Relaxed structures from a DFT study of Mo(NH3)Cl4 adsorbed on Mo/N-terminated β-Mo2N(001)

They can include metastable forms and reference structures, such as a clean host or a free molecule. Learned potentials proposed many of the starting structures, and made any amorphous part.

A slab (Cl4H3Mo73N37, net moment 0.8 μB), relaxed in rev-vdW-DF2 with the first 72 atoms held:
117
Lattice="12.0037 0 0 -3.0009 9.0027 0 0 0 27.5" pbc="T T F"
Mo 1.511 1.5 6
Mo 7.512 1.5 6
Mo -1.49 4.501 6
Mo 4.511 4.501 6
Mo 1.51 7.502 6
Mo 7.512 7.502 6
N 0.01 0 6.094
N 6.012 0 6.094
N 3.011 3.001 6.094
N 9.013 3.001 6.094
N 0.01 6.002 6.094
N 6.012 6.002 6.094
Mo 4.511 1.5 6.189
Mo 10.513 1.5 6.189
Mo 1.511 4.501 6.189
Mo 7.512 4.501 6.189
Mo -1.49 7.502 6.189
Mo 4.511 7.502 6.189
Mo 3.011 0 7.997
Mo 9.013 0 7.997
Mo 0.01 3.001 7.997
Mo 6.012 3.001 7.997
Mo 3.011 6.002 7.997
Mo 9.013 6.002 7.997
N 1.511 1.5 8.091
N 7.512 1.5 8.091
N -1.49 4.501 8.091
N 4.511 4.501 8.091
N 1.51 7.502 8.091
N 7.512 7.502 8.091
Mo 0.01 0 8.185
Mo 6.012 0 8.185
Mo 3.011 3.001 8.185
Mo 9.013 3.001 8.185
Mo 0.01 6.002 8.185
Mo 6.012 6.002 8.185
Mo 4.511 1.5 9.993
Mo 10.513 1.5 9.993
Mo 1.511 4.501 9.993
Mo 7.512 4.501 9.993
Mo -1.49 7.502 9.993
Mo 4.511 7.502 9.993
N 3.011 0 10.088
N 9.013 0 10.088
N 0.01 3.001 10.088
N 6.012 3.001 10.088
N 3.011 6.002 10.088
N 9.013 6.002 10.088
Mo 1.511 1.5 10.182
Mo 7.512 1.5 10.182
Mo -1.49 4.501 10.182
Mo 4.511 4.501 10.182
Mo 1.51 7.502 10.182
Mo 7.512 7.502 10.182
Mo 0.01 0 11.99
Mo 6.012 0 11.99
Mo 3.011 3.001 11.99
Mo 9.013 3.001 11.99
Mo 0.01 6.002 11.99
Mo 6.012 6.002 11.99
N 4.511 1.5 12.084
N 10.513 1.5 12.084
N 1.511 4.501 12.084
N 7.512 4.501 12.084
N -1.49 7.502 12.084
N 4.511 7.502 12.084
Mo 3.011 0 12.178
Mo 9.013 0 12.178
Mo 0.01 3.001 12.178
Mo 6.012 3.001 12.178
Mo 3.011 6.002 12.178
Mo 9.013 6.002 12.178
N 0.006 0.006 14.047
N 3.024 2.989 14.049
N 9 3.013 14.049
N 0.014 5.996 14.047
Mo 1.51 1.472 14.145
Mo -1.49 4.53 14.145
N 6.011 6.004 14.053
Mo 1.491 7.494 14.142
Mo 7.532 7.511 14.142
N 3.012 9.001 14.053
Mo 4.541 1.522 14.249
Mo 7.509 1.5 14.159
Mo 4.514 4.502 14.159
Mo 7.482 4.479 14.249
Mo -1.489 7.503 14.245
Mo 10.509 1.519 14.252
Mo 1.514 4.483 14.252
Mo 4.512 7.502 14.264
Mo 6.046 0.015 16.048
Mo 0.01 3.001 15.958
Mo 3.02 3.034 16.04
Mo 6.012 3.001 15.965
Mo 9.003 2.968 16.039
Mo 3.022 6.004 15.971
Mo 5.978 5.985 16.048
Mo 6.001 9.001 15.971
Mo -0.039 6.042 16.124
Mo 9.03 6.028 16.073
Mo -2.943 8.961 16.125
Mo -0.007 8.977 16.073
N 1.514 1.552 16.244
N 10.509 4.449 16.244
N 1.575 7.489 16.235
N 7.447 7.515 16.234
N 7.502 1.513 16.357
N 4.52 4.488 16.357
Mo -1.497 7.503 18.163
Cl 3.224 0.194 18.522
Cl 8.795 5.8 18.521
Cl 11.8 0.227 18.562
Cl 0.216 5.78 18.565
N -1.532 7.517 20.435
H -0.948 6.764 20.811
H 9.515 7.387 20.776
H -1.18 8.409 20.794

A slab (Cl4H3Mo73N37), relaxed in rev-vdW-DF2 with the first 72 atoms held:
117
Lattice="12.0037 0 0 -3.0009 9.0027 0 0 0 27.5" pbc="T T F"
Mo 1.511 1.5 6
Mo 7.512 1.5 6
Mo -1.49 4.501 6
Mo 4.511 4.501 6
Mo 1.51 7.502 6
Mo 7.512 7.502 6
N 0.01 0 6.094
N 6.012 0 6.094
N 3.011 3.001 6.094
N 9.013 3.001 6.094
N 0.01 6.002 6.094
N 6.012 6.002 6.094
Mo 4.511 1.5 6.189
Mo 10.513 1.5 6.189
Mo 1.511 4.501 6.189
Mo 7.512 4.501 6.189
Mo -1.49 7.502 6.189
Mo 4.511 7.502 6.189
Mo 3.011 0 7.997
Mo 9.013 0 7.997
Mo 0.01 3.001 7.997
Mo 6.012 3.001 7.997
Mo 3.011 6.002 7.997
Mo 9.013 6.002 7.997
N 1.511 1.5 8.091
N 7.512 1.5 8.091
N -1.49 4.501 8.091
N 4.511 4.501 8.091
N 1.51 7.502 8.091
N 7.512 7.502 8.091
Mo 0.01 0 8.185
Mo 6.012 0 8.185
Mo 3.011 3.001 8.185
Mo 9.013 3.001 8.185
Mo 0.01 6.002 8.185
Mo 6.012 6.002 8.185
Mo 4.511 1.5 9.993
Mo 10.513 1.5 9.993
Mo 1.511 4.501 9.993
Mo 7.512 4.501 9.993
Mo -1.49 7.502 9.993
Mo 4.511 7.502 9.993
N 3.011 0 10.088
N 9.013 0 10.088
N 0.01 3.001 10.088
N 6.012 3.001 10.088
N 3.011 6.002 10.088
N 9.013 6.002 10.088
Mo 1.511 1.5 10.182
Mo 7.512 1.5 10.182
Mo -1.49 4.501 10.182
Mo 4.511 4.501 10.182
Mo 1.51 7.502 10.182
Mo 7.512 7.502 10.182
Mo 0.01 0 11.99
Mo 6.012 0 11.99
Mo 3.011 3.001 11.99
Mo 9.013 3.001 11.99
Mo 0.01 6.002 11.99
Mo 6.012 6.002 11.99
N 4.511 1.5 12.084
N 10.513 1.5 12.084
N 1.511 4.501 12.084
N 7.512 4.501 12.084
N -1.49 7.502 12.084
N 4.511 7.502 12.084
Mo 3.011 0 12.178
Mo 9.013 0 12.178
Mo 0.01 3.001 12.178
Mo 6.012 3.001 12.178
Mo 3.011 6.002 12.178
Mo 9.013 6.002 12.178
N 0.007 0.015 14.043
N 3.003 2.995 14.045
N 0.011 5.998 14.033
Mo 1.572 7.437 13.976
N 3.014 8.998 14.037
Mo 1.517 1.498 14.14
N 8.999 3.011 14.072
N 6.008 6.005 14.074
Mo 7.487 1.492 14.177
Mo 4.531 1.562 14.249
Mo -1.492 4.54 14.178
Mo 4.501 4.471 14.183
Mo -1.56 7.485 14.247
Mo 7.536 7.519 14.182
Mo 10.514 1.517 14.271
Mo 1.497 4.511 14.28
Mo 7.496 4.513 14.277
Mo 4.488 7.509 14.264
Mo 0.059 8.956 15.882
Mo 9.002 0.005 15.971
Mo -0.032 3.03 15.968
Mo 6.018 3.025 15.985
Mo 3.006 6.011 15.956
Mo 8.97 5.995 15.982
Mo 5.987 0.106 16.085
Mo 9.012 3.004 16.058
Mo 3.023 3.079 16.13
Mo -0.092 6.052 16.081
Mo 5.963 6.053 16.063
N 1.557 7.464 16.087
Mo 8.945 8.992 16.126
N 7.54 1.525 16.335
N 1.438 1.576 16.304
N 4.554 4.533 16.338
N 10.474 4.513 16.342
N 7.467 7.484 16.339
Mo 2.375 0.671 18.065
Cl 4.987 0.734 18.322
Cl -0.636 7.061 18.333
Cl -0.044 0.412 18.602
Cl 2.576 3.097 18.596
N 2.78 0.276 20.272
H 0.498 8.558 20.393
H 3.101 1.133 20.734
H -1.077 8.958 20.735
